Relaxed structures from a DFT study of In on Hf's site next to interstitial H in HfO2 (P21/c)

They can include metastable forms, forms that only their symmetry keeps from distorting, and reference structures, such as a clean host or a free molecule. Many lattices were held, and may come from another functional. Learned potentials proposed many of the starting structures, and made any amorphous part.

A supercell with the defect (1 H, 31 Hf, 1 In and 64 O atoms), relaxed in r2SCAN:
97
Lattice="1.7293 0 -10.4475 9.3624 0 5.2101 -5.1136 -10.3633 0.0068" pbc="T T T"
O -1.325 -8.634 -9.624
Hf 0.397 -2.37 -9.361
Hf -2.502 -10.156 -8.918
O -0.753 -6.043 -8.653
O 4.332 -0.867 -8.66
O 1.052 -3.853 -7.95
O 0.997 -9.016 -7.91
O 1.572 -6.534 -7.736
O 1.536 -1.343 -7.731
O -1.773 -9.526 -7.011
O 3.368 -4.32 -7.034
Hf -0.02 -5.404 -6.757
Hf 5.085 -5.406 -6.752
Hf 5.086 -0.218 -6.758
Hf 2.171 -8.007 -6.285
Hf 2.191 -2.806 -6.315
Hf 7.289 -2.818 -6.308
O -1.189 -6.934 -6.056
O 3.904 -6.905 -6.025
O 3.915 -1.737 -6.039
O 0.605 -9.12 -5.315
O 5.735 -9.105 -5.33
O 0.628 -3.929 -5.343
O 5.726 -3.934 -5.336
O 1.098 -6.432 -5.115
O 6.23 -6.436 -5.129
O 6.227 -1.255 -5.112
O 1.123 -1.244 -5.124
O -2.205 -8.62 -4.405
O 2.902 -8.608 -4.36
O 2.926 -3.444 -4.412
O 8.034 -3.447 -4.402
Hf -0.471 -7.555 -4.148
Hf 4.65 -7.556 -4.143
Hf -0.444 -2.361 -4.14
Hf 4.657 -2.37 -4.143
Hf -3.353 -10.157 -3.679
Hf 1.745 -10.153 -3.69
Hf 1.754 -4.955 -3.71
Hf 6.874 -4.972 -3.7
O -1.62 -6.026 -3.43
O 3.482 -6.031 -3.433
O 3.494 -0.849 -3.432
O 8.597 -0.842 -3.434
O 0.187 -9.017 -2.736
O 5.289 -9.032 -2.722
O 0.185 -3.843 -2.724
O 5.304 -3.843 -2.727
O 0.678 -6.511 -2.511
O 5.79 -6.525 -2.519
O 0.711 -1.333 -2.497
O 5.797 -1.332 -2.514
O -2.616 -9.503 -1.787
O 2.491 -4.324 -1.805
O 7.605 -4.345 -1.792
O 2.47 -9.517 -1.731
Hf -0.896 -5.392 -1.521
Hf 4.216 -5.395 -1.542
Hf 4.227 -0.214 -1.519
Hf 9.332 -0.218 -1.532
Hf 1.298 -7.961 -1.145
Hf 6.446 -8 -1.113
Hf 1.317 -2.806 -1.093
Hf 6.433 -2.802 -1.097
O -2.059 -6.906 -0.812
O 3.075 -6.923 -0.806
O 8.179 -1.751 -0.843
O 3.031 -1.728 -0.823
O -0.243 -9.063 -0.162
O 4.849 -9.094 -0.104
O -0.257 -3.929 -0.106
O 4.866 -3.938 -0.118
O 0.269 -6.439 0.109
O 5.408 -6.417 0.091
O 0.238 -1.26 0.109
O 5.319 -1.297 0.06
O 2.063 -3.47 0.802
O 7.174 -3.418 0.813
O 2.014 -8.481 0.92
Hf -1.319 -7.582 1.091
Hf 3.939 -7.509 1.082
Hf 3.777 -2.384 1.077
H 1.603 -7.777 1.453
Hf 0.886 -4.955 1.523
Hf 6.025 -4.93 1.516
In 0.861 -10.26 1.562
O 2.612 -6.091 1.802
O 7.836 -0.822 1.771
O 4.453 -8.999 2.503
O 4.428 -3.877 2.49
O 4.957 -6.504 2.703
O 4.869 -1.406 2.739
O 6.748 -4.315 3.419
O 1.645 -9.483 3.499
Hf 8.465 -0.209 3.689
Hf 5.581 -7.99 4.141
O 7.292 -1.735 4.395

A supercell with the defect (1 H, 31 Hf, 1 In and 64 O atoms), relaxed in HSE06:
97
Lattice="1.7293 0 -10.4475 9.3624 0 5.2101 -5.1136 -10.3633 0.0068" pbc="T T T"
O -1.313 -8.653 -9.643
Hf 0.393 -2.369 -9.361
Hf -2.498 -10.156 -8.918
O -0.764 -6.062 -8.636
O 4.32 -0.885 -8.64
O 1.064 -3.855 -7.959
O 1.006 -9.021 -7.917
O 1.561 -6.532 -7.728
O 1.526 -1.342 -7.723
O 3.38 -4.302 -7.053
O -1.762 -9.507 -7.03
Hf -0.024 -5.405 -6.758
Hf 5.081 -5.407 -6.753
Hf 5.081 -0.218 -6.757
Hf 2.177 -8.008 -6.285
Hf 2.196 -2.807 -6.316
Hf 7.293 -2.819 -6.308
O -1.2 -6.916 -6.038
O 3.893 -6.886 -6.006
O 3.903 -1.718 -6.019
O 0.641 -3.927 -5.352
O 0.617 -9.118 -5.322
O 5.746 -9.103 -5.338
O 5.738 -3.932 -5.344
O 1.086 -6.433 -5.107
O 6.219 -6.438 -5.122
O 6.216 -1.256 -5.103
O 1.111 -1.244 -5.116
O -2.193 -8.638 -4.424
O 2.912 -8.623 -4.375
O 2.939 -3.463 -4.432
O 8.046 -3.465 -4.421
Hf -0.475 -7.553 -4.149
Hf 4.646 -7.554 -4.143
Hf -0.449 -2.359 -4.139
Hf 4.653 -2.369 -4.142
Hf -3.348 -10.156 -3.678
Hf 1.749 -10.152 -3.689
Hf 1.758 -4.953 -3.711
Hf 6.878 -4.971 -3.7
O -1.631 -6.043 -3.412
O 3.471 -6.048 -3.414
O 3.483 -0.867 -3.412
O 8.587 -0.859 -3.416
O 0.199 -9.016 -2.744
O 5.3 -9.034 -2.729
O 0.196 -3.844 -2.732
O 5.316 -3.844 -2.735
O 0.667 -6.508 -2.501
O 5.779 -6.522 -2.511
O 0.702 -1.329 -2.489
O 5.786 -1.328 -2.504
O -2.604 -9.485 -1.805
O 2.503 -4.304 -1.825
O 7.617 -4.326 -1.812
O 2.48 -9.5 -1.747
Hf -0.901 -5.392 -1.521
Hf 4.211 -5.395 -1.543
Hf 4.222 -0.215 -1.517
Hf 9.328 -0.218 -1.533
Hf 1.3 -7.96 -1.146
Hf 6.45 -8 -1.114
Hf 1.321 -2.806 -1.094
Hf 6.437 -2.802 -1.097
O -2.07 -6.888 -0.793
O 3.065 -6.905 -0.789
O 3.018 -1.709 -0.801
O 8.167 -1.733 -0.824
O -0.235 -9.059 -0.173
O 4.859 -9.089 -0.112
O -0.245 -3.927 -0.114
O 4.878 -3.935 -0.126
O 0.259 -6.442 0.118
O 5.398 -6.419 0.1
O 0.226 -1.262 0.118
O 5.309 -1.297 0.071
O 2.074 -3.488 0.782
O 7.186 -3.437 0.793
O 2.018 -8.491 0.908
Hf -1.321 -7.583 1.091
Hf 3.936 -7.509 1.082
Hf 3.771 -2.384 1.077
H 1.611 -7.787 1.437
Hf 0.891 -4.955 1.523
Hf 6.029 -4.93 1.516
In 0.858 -10.263 1.566
O 2.6 -6.109 1.819
O 7.818 -0.846 1.793
O 4.464 -9.003 2.494
O 4.439 -3.88 2.482
O 4.944 -6.505 2.709
O 4.858 -1.406 2.748
O 6.759 -4.298 3.401
O 1.656 -9.466 3.485
Hf 8.458 -0.21 3.69
Hf 5.585 -7.992 4.141
O 7.28 -1.718 4.415

A supercell with the defect (1 H, 31 Hf, 1 In and 64 O atoms), relaxed in PBEsol:
97
Lattice="1.7293 0 -10.4475 9.3624 0 5.2101 -5.1136 -10.3633 0.0068" pbc="T T T"
O -1.323 -8.635 -9.625
Hf 0.399 -2.366 -9.361
Hf -2.503 -10.152 -8.917
O -0.755 -6.044 -8.652
O 4.329 -0.869 -8.656
O 0.995 -9.016 -7.907
O 1.052 -3.853 -7.949
O 1.57 -6.536 -7.738
O 1.535 -1.345 -7.732
O -1.771 -9.527 -7.012
O 3.371 -4.32 -7.037
Hf -0.019 -5.41 -6.757
Hf 5.087 -5.413 -6.751
Hf 5.089 -0.224 -6.756
Hf 2.17 -8.012 -6.286
Hf 2.189 -2.812 -6.316
Hf 7.287 -2.824 -6.308
O -1.191 -6.935 -6.054
O 3.901 -6.904 -6.022
O 3.913 -1.738 -6.037
O 0.606 -9.121 -5.313
O 5.735 -9.106 -5.328
O 0.629 -3.93 -5.342
O 5.726 -3.936 -5.333
O 1.098 -6.432 -5.117
O 6.229 -6.436 -5.13
O 6.226 -1.254 -5.114
O 1.123 -1.243 -5.127
O -2.204 -8.62 -4.406
O 2.904 -8.608 -4.361
O 2.928 -3.445 -4.414
O 8.036 -3.448 -4.403
Hf 4.652 -7.551 -4.142
Hf -0.469 -7.55 -4.147
Hf -0.442 -2.357 -4.14
Hf 4.659 -2.366 -4.142
Hf -3.356 -10.153 -3.68
Hf 1.743 -10.148 -3.691
Hf 1.752 -4.951 -3.71
Hf 6.871 -4.968 -3.7
O -1.623 -6.026 -3.428
O 3.481 -6.031 -3.431
O 3.491 -0.849 -3.431
O 8.595 -0.843 -3.432
O 0.186 -9.017 -2.736
O 5.29 -9.032 -2.72
O 0.186 -3.843 -2.722
O 5.305 -3.842 -2.725
O 0.676 -6.512 -2.513
O 5.79 -6.526 -2.52
O 0.711 -1.335 -2.498
O 5.796 -1.333 -2.515
O -2.615 -9.504 -1.788
O 2.493 -4.325 -1.807
O 7.607 -4.345 -1.794
O 2.472 -9.516 -1.736
Hf -0.894 -5.397 -1.521
Hf 4.218 -5.401 -1.541
Hf 4.227 -0.218 -1.52
Hf 9.334 -0.223 -1.532
Hf 1.296 -7.966 -1.146
Hf 6.444 -8.005 -1.114
Hf 1.315 -2.812 -1.094
Hf 6.43 -2.807 -1.097
O -2.062 -6.906 -0.81
O 3.074 -6.924 -0.805
O 8.176 -1.751 -0.841
O 3.029 -1.729 -0.821
O -0.245 -9.063 -0.165
O 4.85 -9.095 -0.103
O -0.257 -3.93 -0.104
O 4.867 -3.938 -0.116
O 0.268 -6.438 0.107
O 5.408 -6.415 0.089
O 0.239 -1.26 0.109
O 5.318 -1.295 0.06
O 2.066 -3.473 0.799
O 7.177 -3.418 0.812
O 2.01 -8.471 0.916
Hf -1.316 -7.578 1.092
Hf 3.943 -7.509 1.082
Hf 3.778 -2.379 1.077
H 1.612 -7.732 1.445
Hf 0.883 -4.951 1.523
Hf 6.022 -4.926 1.516
In 0.862 -10.251 1.562
O 2.603 -6.102 1.805
O 7.838 -0.82 1.773
O 4.454 -8.999 2.506
O 4.427 -3.877 2.492
O 4.955 -6.504 2.702
O 4.868 -1.409 2.738
O 6.751 -4.315 3.418
O 1.65 -9.483 3.503
Hf 8.469 -0.215 3.693
Hf 5.579 -7.995 4.141
O 7.29 -1.736 4.397

A supercell with the defect (1 H, 31 Hf, 1 In and 64 O atoms), relaxed in RPBE:
97
Lattice="1.7293 0 -10.4475 9.3624 0 5.2101 -5.1136 -10.3633 0.0068" pbc="T T T"
O -1.351 -8.595 -9.585
Hf 0.4 -2.37 -9.364
Hf -2.505 -10.158 -8.917
O -0.727 -6.004 -8.69
O 4.357 -0.83 -8.697
O 0.98 -9.011 -7.898
O 1.036 -3.849 -7.939
O 1.59 -6.542 -7.749
O 1.55 -1.349 -7.743
O -1.798 -9.567 -6.973
O 3.342 -4.358 -6.996
O 3.344 -9.532 -6.9
Hf -0.018 -5.404 -6.758
Hf 5.088 -5.408 -6.752
Hf 5.091 -0.22 -6.759
Hf 2.165 -8.009 -6.283
Hf 2.186 -2.807 -6.314
Hf 7.286 -2.819 -6.308
O -1.163 -6.975 -6.093
O 3.927 -6.946 -6.063
O 3.939 -1.777 -6.076
O 0.589 -9.126 -5.303
O 5.72 -9.11 -5.321
O 0.611 -3.934 -5.332
O 5.711 -3.939 -5.324
O 1.113 -6.427 -5.127
O 6.244 -6.432 -5.139
O 6.242 -1.251 -5.125
O 1.139 -1.24 -5.136
O -2.232 -8.579 -4.366
O 2.9 -3.406 -4.374
O 8.008 -3.408 -4.364
O 2.874 -8.566 -4.32
Hf -0.468 -7.555 -4.148
Hf 4.652 -7.558 -4.144
Hf -0.442 -2.359 -4.14
Hf 4.659 -2.371 -4.144
Hf -3.358 -10.157 -3.679
Hf 1.742 -10.153 -3.691
Hf 1.75 -4.955 -3.709
Hf 6.869 -4.973 -3.699
O -1.594 -5.985 -3.469
O 3.508 -5.992 -3.471
O 3.518 -0.809 -3.471
O 8.622 -0.804 -3.472
O 0.17 -9.015 -2.724
O 5.274 -9.028 -2.712
O 0.169 -3.838 -2.713
O 5.289 -3.839 -2.717
O 0.693 -6.518 -2.523
O 5.805 -6.531 -2.53
O 0.725 -1.34 -2.508
O 5.812 -1.338 -2.526
O 2.464 -4.366 -1.767
O 7.579 -4.386 -1.752
O 2.448 -9.554 -1.698
O -2.641 -9.542 -1.749
Hf -0.891 -5.393 -1.523
Hf 4.219 -5.397 -1.544
Hf 4.23 -0.214 -1.522
Hf 9.334 -0.218 -1.533
Hf 1.298 -7.965 -1.142
Hf 6.444 -8.002 -1.114
Hf 1.313 -2.808 -1.092
Hf 6.43 -2.802 -1.097
O 3.056 -1.769 -0.863
O 8.204 -1.793 -0.883
O 3.096 -6.961 -0.84
O -2.033 -6.946 -0.85
O -0.251 -9.071 -0.146
O 4.838 -9.102 -0.096
O -0.273 -3.934 -0.094
O 4.851 -3.943 -0.108
O 5.332 -1.292 0.049
O 0.284 -6.433 0.097
O 5.423 -6.411 0.079
O 0.254 -1.256 0.098
O 2.039 -3.432 0.838
O 7.145 -3.371 0.854
O 1.999 -8.448 0.957
Hf -1.316 -7.582 1.09
Hf 3.946 -7.51 1.08
Hf 3.783 -2.384 1.074
H 1.588 -7.723 1.472
Hf 0.882 -4.952 1.524
Hf 6.022 -4.929 1.517
In 0.862 -10.252 1.56
O 7.872 -0.768 1.726
O 2.634 -6.056 1.767
O 4.437 -8.993 2.516
O 4.411 -3.873 2.501
O 4.976 -6.506 2.695
O 4.885 -1.41 2.727
O 6.724 -4.355 3.456
Hf 8.468 -0.21 3.687
Hf 5.577 -7.99 4.142
O 7.318 -1.777 4.355
